Relaxed structures: P41212 TeO2(101) on Fm-3m CdO(100)

1 cell of TeO2(101) on 4 of CdO(100), with [010] along [001]; the film is strained by +4.9% and −1.5% in the plane and −0.6% along its normal. The learned potential PET-MAD placed the film on the substrate, for up to three pairs of terminations. DFT then relaxed up to 6 Å on each side of the interface, with the rest of the substrate held and the rest of the film rigid, and the same atoms of each slab alone.

The strained slab of P41212 TeO2(101) alone (40 O and 20 Te atoms), relaxed in r2SCAN+rVV10:
60
Lattice="3.3274 3.3274 0 -6.6548 6.6548 0 0 0 32" pbc="T T F"
O -2.396 4.117 6.692
Te -4.481 5.089 6.697
O -2.973 9.002 6.651
O -1.012 1.396 7.218
Te 1.798 2.92 7.401
O -1.46 6.93 7.806
O -4.139 6.372 8.108
Te -1.821 3.155 8.172
O 0.005 3.671 8.219
O 2.375 2.572 9.172
O -2.015 4.894 9.431
Te -2.722 6.613 9.412
Te -0.09 0.604 10.59
O -4.185 5.813 10.708
O 1.589 4.805 10.792
O -0.6 6.449 11.248
Te -0.401 4.591 11.565
O -3.492 9.11 11.76
O 0.479 1.864 12.204
Te -4.069 4.948 12.383
O -2.221 4.718 12.686
O -3.851 6.884 13.232
O 0.381 4.486 13.284
Te -4.707 8.576 13.395
Te -2.004 2.507 14.608
O 0.609 1.011 14.717
O -0.32 6.776 14.829
O -2.507 8.34 15.302
Te -2.287 6.48 15.594
O 1.279 4.339 15.778
O -1.405 3.748 16.222
Te -5.953 6.832 16.401
O -4.104 6.602 16.704
O 0.92 2.113 17.25
O -1.503 6.37 17.302
Te 0.064 3.805 17.412
Te -3.888 4.391 18.626
O -1.275 2.894 18.735
O -2.204 8.66 18.846
O 2.264 3.569 19.32
Te -4.171 8.364 19.611
O -0.605 6.223 19.796
O -3.289 5.632 20.24
Te -1.182 2.062 20.419
O 0.679 1.86 20.738
O -0.956 4.036 21.243
O -3.325 8.231 21.306
Te -1.841 5.684 21.448
O 2.434 3.772 22.562
Te -5.825 6.379 22.581
O -3.226 4.819 22.821
O -2.087 2.459 23.796
Te 0.71 3.955 23.829
O -2.731 8.286 23.894
O -5.514 7.687 24.17
Te -2.866 4.244 24.607
O -1.067 4.794 24.767
O 1.693 3.384 25.309
Te -4.03 7.961 25.313
O -3.478 6.121 25.351
